Relaxed structures from a DFT study of an N vacancy near the interface of Si4O5N2 on Si(001)

They can include metastable forms and reference structures, such as a clean host or a free molecule. Learned potentials proposed many of the starting structures, and made any amorphous part.

A periodic cell (H6N21O54Si154, charge -1), relaxed in r2SCAN:
235
Lattice="11.5491 0 0 0 11.5491 0 -0.5436 -0.5228 28.8671" pbc="T T T"
O 10.916 7.261 0.155
O 0.395 11.325 0.294
O 3.303 11.301 0.318
Si 9.3 3.817 0.546
Si 10.299 11.395 0.488
Si 2.2 3.521 0.597
O 5.136 6.003 0.575
Si 4.568 7.518 0.64
Si 4.949 11.233 0.602
Si 5.191 3.255 0.779
Si 9.47 7.42 0.99
Si 2.269 7.569 1.003
Si 1.846 11.328 1.111
Si 9.564 1.769 1.8
O 5.55 8.048 1.831
Si 9.554 9.554 1.949
Si 5.461 5.203 2.011
Si 1.796 5.494 1.989
Si 5.488 1.442 2.111
Si 1.84 1.812 2.209
Si 9.374 5.489 2.213
Si 5.537 9.644 2.268
Si 1.82 9.401 2.372
Si 7.583 1.704 3.249
Si 11.359 1.844 3.398
Si 11.406 5.535 3.406
Si 7.383 5.581 3.399
Si 7.617 9.632 3.378
Si 3.646 5.538 3.487
Si 11.339 9.438 3.506
Si 3.701 1.71 3.61
Si 3.694 9.55 3.728
Si 7.496 3.633 4.725
Si 7.497 7.588 4.694
Si 7.583 -0.083 4.807
Si 11.382 3.687 4.849
Si 11.358 7.477 4.8
Si 11.367 11.433 4.775
Si 3.702 3.669 4.903
Si 3.701 7.494 4.862
Si 3.646 11.435 5.039
Si 9.409 7.516 6.127
Si 1.75 3.671 6.23
Si 5.646 3.659 6.211
Si 9.417 3.688 6.155
Si 1.739 7.521 6.179
Si 5.642 7.542 6.18
Si 1.673 11.424 6.247
Si 5.66 11.415 6.217
Si 9.479 11.433 6.185
Si 9.422 5.617 7.537
Si 1.715 9.464 7.532
Si 9.448 9.467 7.503
Si 1.729 1.771 7.61
Si 5.63 1.756 7.594
Si 9.458 1.784 7.567
Si 1.751 5.617 7.574
Si 5.654 5.615 7.553
Si 5.621 9.47 7.552
Si 3.683 1.749 8.924
Si 7.542 1.755 8.948
Si 3.703 5.627 8.918
Si 11.359 5.624 8.923
Si 3.653 9.49 8.877
Si 7.546 9.483 8.913
Si 11.361 9.481 8.9
Si 11.37 1.776 8.957
Si 7.541 5.623 8.953
Si -0.168 -0.163 10.313
Si 3.665 -0.169 10.292
Si 7.534 -0.163 10.329
Si -0.168 3.691 10.299
Si 3.69 3.674 10.268
Si 7.531 3.677 10.287
Si -0.168 7.583 10.268
Si 3.668 7.59 10.263
Si 7.543 7.577 10.29
Si 9.449 3.64 11.632
Si 1.776 3.66 11.647
Si 5.603 3.687 11.638
Si 9.48 7.604 11.64
Si 5.594 7.661 11.622
Si 1.766 -0.165 11.697
Si 5.573 -0.156 11.673
Si 9.47 -0.151 11.695
Si 1.747 7.559 11.657
Si 9.498 5.611 12.858
Si 5.544 5.697 12.864
Si 5.575 1.765 13.032
Si 1.75 5.593 12.974
Si 1.752 1.761 13.079
Si 9.46 1.762 13.082
Si 1.809 9.463 13.083
Si 5.626 9.53 13.126
Si 9.469 9.497 13.087
Si 7.53 5.776 14.053
Si -0.208 5.425 14.287
Si 3.687 5.691 14.317
Si 7.491 1.734 14.403
Si -0.133 9.423 14.423
Si -0.167 1.716 14.485
Si 3.684 1.813 14.453
Si 3.712 9.47 14.535
Si 7.578 9.65 14.523
Si 7.351 3.87 15.313
Si -0.12 7.36 15.549
Si 7.534 7.567 15.581
Si 3.608 3.823 15.743
Si -0.133 -0.237 15.848
Si 3.759 -0.101 15.835
Si -0.26 3.612 15.912
Si 3.731 7.491 15.891
Si 7.641 0.002 16.083
Si 9.05 3.872 16.831
Si 5.612 4.49 16.772
Si 9.477 7.114 16.787
Si 5.792 6.844 16.959
Si 1.686 6.875 16.962
Si 1.795 0.19 17.086
H 1.756 1.687 17.051
Si 1.746 4.356 17.14
Si 5.594 -0.016 17.34
N 9.291 5.465 17.441
Si 9.726 0.017 17.497
O 8.267 2.802 17.872
O 1.332 7.853 18.242
O 5.984 4.019 18.312
O 5.346 10.148 18.262
N 5.611 1.379 18.369
N 9.735 7.701 18.418
O 10.355 1.175 18.516
O 6.315 7.052 18.507
O 9.468 10.317 18.501
Si 6.803 2.647 18.635
O 2.103 3.696 18.609
Si 9.709 6.071 18.968
Si 1.892 -0.031 19.446
Si 9.354 9.005 19.442
O 11.145 5.486 19.465
O 3.401 8.655 19.526
Si 4.421 9.922 19.607
Si 1.798 8.387 19.694
N 3.572 -0.13 19.781
Si 7.143 7.167 19.908
Si 4.663 1.225 19.969
N 1.134 1.524 20.037
Si 10.929 1.381 20.053
Si 2.099 3.049 20.124
N 8.494 6.019 20.14
N 7.771 8.793 20.059
N 1.186 9.998 20.071
O 7.167 2.529 20.191
N 3.691 2.551 20.668
O 1.369 7.117 20.693
Si 0.475 5.706 20.825
O 10.357 9.05 20.767
O 10.633 0.028 20.884
O 10.115 2.522 20.869
H 6.151 6.896 20.946
O 5.357 9.598 20.88
O 7.226 -0.132 21.043
O 1.399 4.328 20.989
Si 6.946 9.85 21.159
Si -0.114 10.21 21.175
Si 6.6 1.457 21.358
Si 9.025 5.67 21.729
N 10.768 5.874 22.027
Si 4.627 2.733 22.233
Si 9.165 2.657 22.222
O 8.639 4.189 22.211
O 7.876 1.736 22.439
H 4.384 4.165 22.618
O 8.127 6.715 22.583
O 7.303 9.287 22.661
O 0.487 10.353 22.678
Si 7.232 7.82 23.329
O 5.649 7.403 23.372
O 3.905 1.908 23.501
O 10.128 2.394 23.509
H 1.316 4.766 23.695
Si 10.968 6.145 23.713
O 10.798 7.728 24.077
Si 0.994 10.877 24.147
O 2.514 -0.121 24.273
H 7.08 4.372 24.311
N 0.869 5.444 24.299
O 3.225 8.071 24.329
O 9.663 5.517 24.469
O 0.057 0.549 24.637
Si 4.705 7.492 24.678
Si 3.595 0.995 24.782
Si 10.461 1.656 24.894
N 7.835 7.731 24.936
N 7.113 4.937 25.15
N 0.874 9.472 25.124
Si 8.389 6.069 25.307
Si 10.905 8.74 25.343
O 4.908 0.219 25.367
O 4.596 6.012 25.374
O 9.787 9.898 25.436
Si 2.191 8.485 25.531
O 9.198 0.906 25.59
N 5.373 8.599 25.818
O 10.959 2.788 25.935
Si 1.356 5.527 25.948
O 3.056 1.915 26.031
Si 7.055 8.81 26.039
N 7.269 10.528 26.021
Si 5.736 5.124 26.144
O 1.815 7.056 26.213
Si 8.893 11.003 26.23
O 2.477 4.435 26.368
Si 5.914 -0.102 26.608
O 2.95 9.359 26.65
O 10.881 7.9 26.724
N 5.101 3.645 26.756
Si 3.406 3.23 26.938
N 8.87 6.133 26.939
N 0.01 5.237 26.994
Si 4.446 9.086 27.16
O 6.476 1.275 27.261
Si -0.405 3.595 27.311
O 6.293 5.999 27.411
Si 10.461 6.489 27.413
O 7.44 8.358 27.562
O 9.22 11.002 27.828
Si 6.081 2.728 27.887
Si 7.623 6.769 27.937
N 5.089 10.528 27.86
O 0.715 2.793 28.152
O 4.374 7.878 28.217
O 9.901 3.583 28.318
O 7.438 3.408 28.449
H 1.207 7.302 28.517
N 3.191 2.932 28.669

A periodic cell (H6N21O54Si154, charge +1), relaxed in r2SCAN:
235
Lattice="11.5491 0 0 0 11.5491 0 -0.5436 -0.5228 28.8671" pbc="T T T"
O 10.912 7.305 0.168
O 0.393 11.341 0.285
O 3.3 11.311 0.308
Si 10.299 11.416 0.492
Si 2.204 3.533 0.601
Si 9.291 3.842 0.558
O 5.129 6.022 0.562
Si 4.561 7.537 0.635
Si 4.944 11.257 0.61
Si 5.191 3.273 0.778
Si 9.466 7.448 1.011
Si 2.265 7.581 1.005
Si 1.843 11.339 1.108
Si 9.56 1.787 1.801
O 5.566 8.072 1.802
Si 5.455 5.225 2.003
Si 1.795 5.505 1.989
Si 9.549 9.581 1.96
Si 5.486 1.462 2.113
Si 1.84 1.821 2.207
Si 9.367 5.509 2.223
Si 5.539 9.659 2.266
Si 1.814 9.414 2.371
Si 7.582 1.715 3.253
Si 11.357 1.855 3.397
Si 11.404 5.544 3.407
Si 7.373 5.595 3.402
Si 7.612 9.647 3.386
Si 3.643 5.549 3.486
Si 11.337 9.449 3.51
Si 3.697 1.721 3.612
Si 3.692 9.557 3.723
Si 7.493 3.643 4.726
Si 7.493 7.599 4.697
Si 7.581 -0.071 4.814
Si 11.379 3.696 4.85
Si 11.356 7.486 4.8
Si 11.365 11.444 4.775
Si 3.698 3.679 4.904
Si 3.698 7.503 4.861
Si 3.644 11.441 5.036
Si 9.407 7.521 6.128
Si 9.479 -0.112 6.188
Si 1.746 3.676 6.23
Si 5.642 3.664 6.21
Si 9.415 3.693 6.156
Si 1.735 7.525 6.179
Si 5.638 7.548 6.179
Si 1.671 11.429 6.246
Si 5.657 11.422 6.218
Si 5.651 5.619 7.549
Si 9.421 5.62 7.538
Si 1.71 9.468 7.531
Si 5.619 9.475 7.549
Si 9.449 9.469 7.506
Si 1.726 1.774 7.609
Si 5.628 1.761 7.594
Si 9.457 1.786 7.57
Si 1.746 5.621 7.574
Si 3.681 1.748 8.921
Si 7.541 1.754 8.946
Si 3.701 5.626 8.913
Si 11.356 5.622 8.927
Si 3.651 9.491 8.87
Si 7.542 9.482 8.909
Si 11.361 9.476 8.909
Si 11.368 1.773 8.962
Si 7.537 5.622 8.95
Si -0.168 -0.167 10.321
Si 3.664 -0.173 10.286
Si 7.532 -0.166 10.324
Si -0.169 3.688 10.303
Si 3.689 3.672 10.261
Si 7.53 3.675 10.284
Si -0.168 7.574 10.28
Si 3.666 7.59 10.252
Si 7.539 7.575 10.284
Si 9.444 3.638 11.634
Si 1.781 3.656 11.644
Si 5.602 3.678 11.633
Si 9.468 7.597 11.641
Si 5.588 7.653 11.611
Si 1.774 -0.176 11.698
Si 5.571 -0.164 11.667
Si 9.462 -0.16 11.696
Si 1.759 7.546 11.661
Si 9.488 5.607 12.866
Si 5.541 5.688 12.851
Si 5.571 1.753 13.027
Si 1.775 5.578 12.983
Si 1.763 1.756 13.071
Si 9.45 1.753 13.079
Si 1.812 9.448 13.083
Si 5.622 9.517 13.114
Si 9.459 9.487 13.091
Si 7.511 5.766 14.054
Si -0.195 5.445 14.268
Si 3.719 5.651 14.338
Si 7.478 1.725 14.406
Si -0.136 9.411 14.414
Si -0.163 1.716 14.454
Si 3.691 1.81 14.46
Si 3.721 9.429 14.531
Si 7.558 9.611 14.526
Si 7.332 3.862 15.32
Si -0.109 7.364 15.563
Si 7.521 7.535 15.604
Si -0.143 -0.236 15.816
Si 3.736 -0.13 15.812
Si 3.657 3.795 15.801
Si -0.236 3.622 15.852
Si 3.755 7.453 15.898
Si 7.626 -0.029 16.078
Si 9.097 3.876 16.749
Si 9.481 7.09 16.779
Si 5.668 4.415 16.904
Si 5.796 6.787 17.003
Si 1.707 6.878 16.963
Si 1.78 0.173 17.067
H 1.775 1.671 17.093
Si 1.731 4.369 17.09
Si 5.552 -0.11 17.318
N 9.281 5.44 17.448
Si 9.725 0 17.462
O 8.343 2.723 17.745
O 1.423 7.842 18.279
O 5.285 10.08 18.269
O 6.117 3.841 18.447
N 9.736 7.675 18.422
O 10.345 1.164 18.497
N 5.585 1.281 18.455
O 9.502 10.31 18.497
Si 6.958 2.447 18.561
O 2.01 3.7 18.588
O 6.287 7.058 18.557
Si 9.683 6.048 18.972
Si 1.846 -0.061 19.414
Si 9.386 8.991 19.418
O 11.112 5.466 19.489
Si 4.414 9.927 19.648
O 3.416 8.657 19.721
N 3.546 -0.116 19.8
Si 4.488 1.292 19.797
Si 1.797 8.368 19.751
O 7.616 1.817 19.917
Si 7.141 7.189 19.928
Si 10.907 1.358 20.02
N 1.098 1.496 20.022
N 7.786 8.831 20.032
Si 1.951 3.059 20.07
N 1.165 9.993 20.081
N 8.466 6.02 20.158
N 3.578 2.571 20.58
O 1.326 7.105 20.737
O 10.349 9.041 20.775
O 10.56 0.021 20.866
O 10.19 2.544 20.872
Si 0.422 5.702 20.853
O 5.433 9.827 20.901
O 1.346 4.306 21.003
H 6.152 6.993 20.987
Si 7.233 0.831 21.152
Si 7.042 9.895 21.156
Si -0.141 10.218 21.18
O 5.527 1.3 21.265
Si 8.981 5.645 21.751
Si 4.506 2.501 22.053
N 10.717 5.837 22.052
Si 9.264 2.659 22.22
O 8.559 4.115 22.155
O 8.077 1.513 22.345
H 5.304 3.699 22.313
O 8.08 6.697 22.589
O 7.382 9.332 22.65
O 0.457 10.416 22.669
Si 7.245 7.852 23.342
O 3.973 1.899 23.431
O 5.65 7.501 23.352
O 10.143 2.454 23.544
Si 10.942 6.155 23.736
H 1.097 4.596 23.813
O 10.8 7.74 24.082
Si 0.98 10.916 24.145
O 2.507 -0.062 24.214
H 7.098 4.381 24.344
N 0.85 5.451 24.298
O 3.228 8.119 24.305
O 9.62 5.525 24.453
O 0.069 0.603 24.641
Si 4.707 7.545 24.672
Si 3.596 1.004 24.783
Si 10.47 1.694 24.94
N 7.838 7.764 24.94
N 0.87 9.508 25.1
N 7.105 4.971 25.163
O 4.913 0.247 25.339
O 4.604 6.048 25.332
Si 8.379 6.098 25.332
Si 10.902 8.77 25.344
O 9.788 9.934 25.413
Si 2.192 8.523 25.51
O 9.194 0.932 25.579
N 5.371 8.634 25.819
O 3.058 1.994 25.948
O 10.954 2.839 25.954
Si 1.344 5.56 25.954
N 7.266 10.561 26.007
Si 7.05 8.842 26.052
Si 5.724 5.167 26.152
O 1.799 7.094 26.168
Si 8.893 11.027 26.234
O 2.473 4.475 26.362
Si 5.912 -0.077 26.612
O 2.947 9.406 26.619
N 5.096 3.684 26.75
O 10.88 7.939 26.725
Si 3.405 3.275 26.94
N 0.008 5.277 27.01
N 8.871 6.173 26.951
O 6.463 1.316 27.227
Si 4.433 9.117 27.162
Si -0.404 3.639 27.343
O 6.287 6.054 27.401
Si 10.461 6.532 27.434
O 7.442 8.395 27.568
O 9.223 11.023 27.822
Si 6.08 2.762 27.888
N 5.08 10.561 27.851
Si 7.619 6.805 27.958
O 0.722 2.817 28.147
O 4.341 7.899 28.199
O 9.904 3.624 28.341
O 7.446 3.435 28.43
H 1.211 7.311 28.514
N 3.191 2.936 28.651

A periodic cell (H6N21O54Si154, net moment 1 μB), relaxed in r2SCAN:
235
Lattice="11.5491 0 0 0 11.5491 0 -0.5436 -0.5228 28.8671" pbc="T T T"
O 10.919 7.283 0.167
O 0.398 11.332 0.286
O 3.307 11.303 0.311
Si 10.304 11.411 0.486
Si 2.22 3.516 0.583
Si 9.301 3.833 0.556
O 5.126 6.008 0.562
Si 4.567 7.526 0.634
Si 4.952 11.243 0.603
Si 5.196 3.255 0.761
Si 9.473 7.435 1.004
Si 2.269 7.574 1.001
Si 1.849 11.33 1.107
Si 9.567 1.78 1.801
O 5.56 8.054 1.816
Si 5.454 5.206 1.998
Si 1.804 5.492 1.979
Si 9.553 9.57 1.951
Si 5.491 1.451 2.107
Si 1.847 1.815 2.202
Si 9.369 5.499 2.221
Si 5.54 9.646 2.264
Si 1.818 9.405 2.369
Si 7.585 1.708 3.249
Si 11.364 1.849 3.395
Si 11.41 5.535 3.401
Si 7.373 5.584 3.397
Si 7.616 9.637 3.381
Si 3.645 5.539 3.483
Si 11.339 9.443 3.506
Si 3.703 1.712 3.608
Si 3.694 9.55 3.723
Si 7.493 3.636 4.725
Si 7.492 7.59 4.694
Si 7.581 -0.079 4.809
Si 11.382 3.69 4.848
Si 11.358 7.478 4.795
Si 11.367 11.438 4.774
Si 3.699 3.671 4.901
Si 3.699 7.495 4.858
Si 3.645 11.435 5.034
Si 9.407 7.514 6.124
Si 1.748 3.671 6.229
Si 5.641 3.659 6.21
Si 9.414 3.689 6.154
Si 1.736 7.52 6.177
Si 5.637 7.542 6.18
Si 1.673 11.424 6.246
Si 5.656 11.415 6.216
Si 9.477 11.433 6.184
Si 9.419 5.616 7.538
Si 1.71 9.463 7.531
Si 9.443 9.465 7.502
Si 1.725 1.77 7.609
Si 5.623 1.756 7.593
Si 9.453 1.783 7.567
Si 1.747 5.616 7.574
Si 5.647 5.613 7.552
Si 5.614 9.47 7.55
Si 3.678 1.746 8.925
Si 7.535 1.752 8.945
Si 3.697 5.623 8.919
Si 11.356 5.619 8.925
Si 3.647 9.486 8.877
Si 7.537 9.479 8.91
Si 11.356 9.476 8.901
Si 11.365 1.771 8.957
Si 7.533 5.619 8.952
Si -0.176 -0.168 10.313
Si 3.656 -0.174 10.292
Si 7.523 -0.167 10.324
Si -0.174 3.685 10.301
Si 3.681 3.67 10.269
Si 7.521 3.672 10.286
Si -0.174 7.577 10.272
Si 3.661 7.586 10.263
Si 7.53 7.574 10.287
Si 9.438 3.633 11.63
Si 5.594 3.682 11.64
Si 9.466 7.594 11.634
Si 5.583 7.654 11.627
Si 1.759 -0.173 11.698
Si 5.563 -0.162 11.673
Si 9.457 -0.159 11.689
Si 1.77 3.651 11.652
Si 1.744 7.553 11.662
Si 9.478 5.603 12.857
Si 5.531 5.688 12.87
Si 5.561 1.758 13.034
Si 1.742 5.584 12.979
Si 1.744 1.75 13.085
Si 9.448 1.752 13.078
Si 1.803 9.458 13.088
Si 5.611 9.525 13.128
Si 9.457 9.486 13.075
Si 7.514 5.757 14.063
Si -0.225 5.425 14.277
Si 3.677 5.678 14.328
Si 7.478 1.726 14.402
Si -0.149 9.411 14.411
Si -0.183 1.7 14.479
Si 3.676 1.809 14.465
Si 7.569 9.62 14.513
Si 3.703 9.468 14.55
Si 7.329 3.853 15.332
Si -0.14 7.358 15.545
Si 7.516 7.547 15.593
Si -0.141 -0.26 15.84
Si 3.585 3.811 15.766
Si 3.757 -0.098 15.863
Si -0.282 3.607 15.886
Si 3.718 7.482 15.897
Si 7.663 -0.026 16.061
Si 9.047 3.867 16.828
Si 5.59 4.462 16.8
Si 9.465 7.103 16.791
H 1.643 1.714 17.012
Si 5.772 6.817 16.97
Si 1.665 6.886 16.955
Si 1.774 0.226 17.086
Si 1.69 4.379 17.111
Si 5.644 -0.098 17.326
Si 9.724 -0.008 17.489
N 9.284 5.453 17.45
O 8.275 2.799 17.898
O 1.32 7.852 18.251
O 5.364 10.112 18.292
N 5.674 1.309 18.409
O 5.948 3.952 18.352
N 9.724 7.688 18.428
O 10.325 1.162 18.519
O 6.295 7.012 18.522
O 9.442 10.309 18.512
O 1.972 3.751 18.613
Si 6.83 2.624 18.654
Si 9.7 6.058 18.975
Si 4.104 1.45 19.203
Si 1.843 -0.047 19.435
Si 9.337 8.991 19.442
O 11.134 5.481 19.484
O 3.377 8.68 19.549
Si 4.406 9.938 19.62
Si 1.777 8.388 19.702
N 3.556 -0.114 19.763
Si 7.126 7.134 19.913
Si 10.896 1.371 20.049
N 1.091 1.523 20.052
Si 2.003 3.069 20.094
N 7.745 8.771 20.05
N 1.151 9.999 20.085
O 7.2 2.451 20.209
N 8.483 5.998 20.151
N 3.657 2.546 20.521
O 1.357 7.12 20.706
Si 0.46 5.716 20.841
O 10.322 9.051 20.781
O 7.152 -0.152 20.948
O 10.582 0.03 20.893
O 10.118 2.541 20.868
O 5.322 9.601 20.908
O 1.378 4.325 21.022
H 6.138 6.88 20.96
Si 6.914 9.801 21.145
Si -0.152 10.214 21.188
Si 6.82 1.388 21.398
Si 9.022 5.685 21.744
Si 4.668 2.385 21.982
N 10.758 5.881 22.041
O 8.634 4.194 22.232
Si 9.254 2.704 22.258
H 5.112 3.759 22.326
O 7.984 1.716 22.489
O 8.123 6.74 22.577
O 7.313 9.318 22.653
O 0.451 10.38 22.685
Si 7.243 7.847 23.34
O 3.994 1.796 23.356
O 5.66 7.438 23.368
O 10.213 2.436 23.524
H 1.216 4.685 23.747
Si 10.969 6.165 23.727
O 10.809 7.747 24.083
Si 0.995 10.89 24.148
O 2.523 -0.113 24.225
H 7.088 4.41 24.31
N 0.871 5.459 24.3
O 3.236 8.093 24.321
O 9.657 5.536 24.465
O 0.09 0.575 24.664
Si 3.628 0.978 24.721
Si 4.714 7.516 24.679
Si 10.493 1.677 24.923
N 7.85 7.759 24.938
N 0.884 9.489 25.12
N 7.122 4.966 25.153
O 4.925 0.218 25.338
Si 8.396 6.094 25.321
O 4.606 6.029 25.358
Si 10.914 8.76 25.351
O 9.8 9.922 25.43
Si 2.202 8.503 25.525
O 9.207 0.923 25.562
N 5.384 8.616 25.819
O 3.095 1.981 25.897
O 10.955 2.819 25.956
Si 1.359 5.545 25.953
Si 7.064 8.83 26.048
N 7.279 10.547 26.013
Si 5.743 5.15 26.148
O 1.819 7.075 26.198
Si 8.903 11.025 26.227
O 2.482 4.453 26.36
Si 5.92 -0.091 26.603
O 2.96 9.383 26.637
N 5.115 3.666 26.745
O 10.89 7.922 26.731
Si 3.423 3.245 26.904
N 8.879 6.158 26.947
N 0.02 5.26 27.007
O 6.476 1.296 27.231
Si 4.45 9.101 27.161
Si -0.398 3.623 27.335
O 6.3 6.026 27.41
Si 10.47 6.513 27.429
O 7.449 8.379 27.568
O 9.229 11.034 27.82
Si 6.093 2.745 27.879
N 5.094 10.546 27.853
Si 7.63 6.79 27.95
O 0.723 2.796 28.145
O 4.369 7.888 28.208
O 9.917 3.62 28.347
O 7.456 3.417 28.43
H 1.212 7.308 28.513
N 3.202 2.908 28.626

A periodic cell (H6N21O54Si154, charge -1), relaxed in r2SCAN:
235
Lattice="11.5491 0 0 0 11.5491 0 -0.5436 -0.5228 28.8671" pbc="T T T"
O 10.921 7.275 0.16
O 0.398 11.327 0.285
O 3.308 11.297 0.309
Si 9.304 3.828 0.548
Si 10.303 11.405 0.484
Si 2.221 3.511 0.571
O 5.125 6.005 0.557
Si 4.568 7.524 0.629
Si 4.954 11.239 0.596
Si 5.195 3.25 0.751
Si 9.474 7.43 0.996
Si 2.27 7.571 0.997
Si 1.849 11.326 1.105
Si 9.569 1.776 1.798
O 5.56 8.05 1.812
Si 9.555 9.563 1.95
Si 5.453 5.2 1.992
Si 1.806 5.487 1.973
Si 5.492 1.448 2.101
Si 1.849 1.813 2.196
Si 9.371 5.495 2.215
Si 5.542 9.643 2.26
Si 1.819 9.401 2.367
Si 7.586 1.704 3.246
Si 11.367 1.845 3.393
Si 11.412 5.531 3.397
Si 7.374 5.578 3.392
Si 7.617 9.631 3.379
Si 3.647 5.534 3.479
Si 11.341 9.438 3.505
Si 3.704 1.708 3.603
Si 3.697 9.546 3.72
Si 7.495 3.631 4.723
Si 7.493 7.583 4.692
Si 7.582 -0.084 4.807
Si 11.383 3.686 4.846
Si 11.36 7.473 4.795
Si 11.369 11.433 4.774
Si 3.7 3.666 4.898
Si 3.7 7.49 4.856
Si 3.646 11.431 5.031
Si 9.409 7.509 6.125
Si 1.75 3.666 6.228
Si 5.642 3.655 6.209
Si 9.416 3.685 6.153
Si 1.738 7.516 6.177
Si 5.638 7.537 6.179
Si 1.675 11.42 6.246
Si 5.657 11.411 6.215
Si 9.478 11.429 6.184
Si 9.421 5.611 7.54
Si 1.713 9.459 7.532
Si 9.445 9.461 7.504
Si 1.727 1.766 7.61
Si 5.625 1.752 7.593
Si 9.455 1.779 7.569
Si 1.749 5.612 7.575
Si 5.649 5.608 7.553
Si 5.615 9.466 7.55
Si 3.679 1.742 8.928
Si 7.536 1.748 8.947
Si 3.699 5.619 8.922
Si 11.359 5.613 8.928
Si 3.649 9.483 8.88
Si 7.537 9.476 8.912
Si 11.359 9.472 8.903
Si 11.367 1.767 8.96
Si 7.534 5.615 8.953
Si -0.172 -0.172 10.318
Si 3.659 -0.177 10.297
Si 7.524 -0.171 10.328
Si -0.169 3.68 10.306
Si 3.684 3.665 10.274
Si 7.525 3.669 10.289
Si -0.17 7.571 10.273
Si 3.663 7.582 10.268
Si 7.527 7.57 10.289
Si 9.443 3.626 11.635
Si 5.598 3.679 11.644
Si 9.466 7.592 11.629
Si 5.582 7.653 11.635
Si 1.763 -0.175 11.707
Si 5.565 -0.162 11.68
Si 9.458 -0.163 11.692
Si 1.774 3.644 11.662
Si 1.746 7.551 11.669
Si 9.478 5.603 12.852
Si 5.526 5.684 12.877
Si 5.565 1.759 13.042
Si 1.747 5.58 12.984
Si 1.751 1.744 13.1
Si 9.457 1.744 13.087
Si 1.803 9.455 13.098
Si 5.607 9.526 13.139
Si 9.464 9.48 13.074
Si 7.515 5.75 14.062
Si -0.227 5.428 14.274
Si 3.677 5.662 14.345
Si 7.486 1.715 14.408
Si -0.151 9.427 14.42
Si -0.179 1.677 14.493
Si 3.686 1.807 14.481
Si 7.577 9.618 14.511
Si 3.698 9.489 14.567
Si 7.33 3.847 15.332
Si -0.134 7.365 15.537
Si 7.52 7.543 15.587
Si 3.587 3.798 15.801
Si -0.069 -0.268 15.874
Si 3.778 -0.078 15.897
Si -0.283 3.606 15.873
Si 3.721 7.486 15.893
Si 7.684 -0.04 16.066
Si 9.05 3.861 16.826
Si 5.599 4.455 16.81
Si 9.471 7.099 16.783
H 1.513 1.804 16.899
Si 5.775 6.814 16.966
Si 1.668 6.892 16.953
Si 1.852 0.368 17.14
Si 1.67 4.388 17.113
Si 5.677 -0.103 17.347
N 9.289 5.451 17.443
Si 9.758 -0.014 17.478
O 8.287 2.796 17.891
O 1.331 7.857 18.248
O 5.376 10.104 18.305
N 5.71 1.298 18.388
O 5.972 3.95 18.351
N 9.726 7.685 18.418
O 10.331 1.159 18.52
O 6.304 7.014 18.514
O 9.454 10.304 18.501
Si 6.834 2.599 18.646
O 1.883 3.804 18.628
Si 3.99 1.481 19.002
Si 9.703 6.057 18.969
Si 1.886 -0.009 19.445
Si 9.348 8.991 19.433
O 11.133 5.486 19.483
O 3.389 8.68 19.562
Si 4.407 9.959 19.637
Si 1.788 8.405 19.698
N 3.582 -0.105 19.793
Si 7.132 7.139 19.905
N 7.759 8.769 20.048
Si 10.897 1.37 20.053
N 1.079 1.536 20.081
Si 2.011 3.07 20.085
N 8.486 6 20.145
N 1.159 10.014 20.072
O 7.222 2.454 20.204
N 3.651 2.552 20.475
O 1.355 7.131 20.701
Si 0.471 5.718 20.833
O 10.334 9.046 20.771
O 7.167 -0.156 20.944
O 10.574 0.027 20.896
O 10.098 2.534 20.866
O 5.336 9.582 20.916
O 1.384 4.336 21.036
H 6.147 6.882 20.955
Si 6.922 9.803 21.136
Si -0.142 10.218 21.168
Si 6.8 1.387 21.374
Si 9.026 5.68 21.734
Si 4.645 2.368 21.915
N 10.76 5.883 22.035
Si 9.228 2.694 22.247
O 8.633 4.195 22.236
H 5.107 3.73 22.305
O 7.952 1.719 22.489
O 8.13 6.729 22.584
O 7.329 9.316 22.649
O 0.45 10.37 22.678
O 3.994 1.779 23.323
Si 7.25 7.846 23.328
O 5.666 7.437 23.365
O 10.188 2.425 23.519
H 1.275 4.743 23.704
Si 10.97 6.162 23.715
O 10.803 7.742 24.082
Si 0.993 10.885 24.132
O 2.52 -0.12 24.226
H 7.083 4.419 24.295
N 0.872 5.458 24.295
O 3.237 8.089 24.319
O 9.668 5.531 24.473
O 0.085 0.567 24.657
Si 3.633 0.979 24.688
Si 4.717 7.515 24.67
Si 10.488 1.671 24.91
N 7.85 7.756 24.934
N 7.126 4.963 25.147
N 0.884 9.485 25.116
O 4.923 0.215 25.328
Si 8.4 6.093 25.31
Si 10.915 8.756 25.345
O 4.609 6.028 25.355
O 9.8 9.917 25.433
Si 2.201 8.499 25.52
O 9.208 0.92 25.571
N 5.384 8.614 25.814
O 3.105 1.983 25.874
O 10.957 2.811 25.946
Si 1.361 5.543 25.943
Si 7.064 8.827 26.04
N 7.279 10.544 26.01
Si 5.748 5.148 26.139
O 1.823 7.072 26.199
Si 8.902 11.021 26.225
O 2.483 4.451 26.357
Si 5.916 -0.093 26.59
O 2.958 9.376 26.636
N 5.118 3.666 26.739
O 10.893 7.92 26.729
Si 3.426 3.239 26.886
N 8.879 6.156 26.94
N 0.02 5.256 26.998
O 6.474 1.292 27.224
Si 4.451 9.098 27.154
Si -0.398 3.618 27.321
O 6.301 6.021 27.407
Si 10.471 6.509 27.419
O 7.447 8.377 27.562
N 5.092 10.545 27.846
O 9.225 11.025 27.822
Si 6.093 2.741 27.87
Si 7.631 6.788 27.942
O 0.719 2.793 28.139
O 4.373 7.887 28.206
O 9.916 3.616 28.334
O 7.456 3.411 28.427
H 1.212 7.306 28.509
N 3.202 2.9 28.613
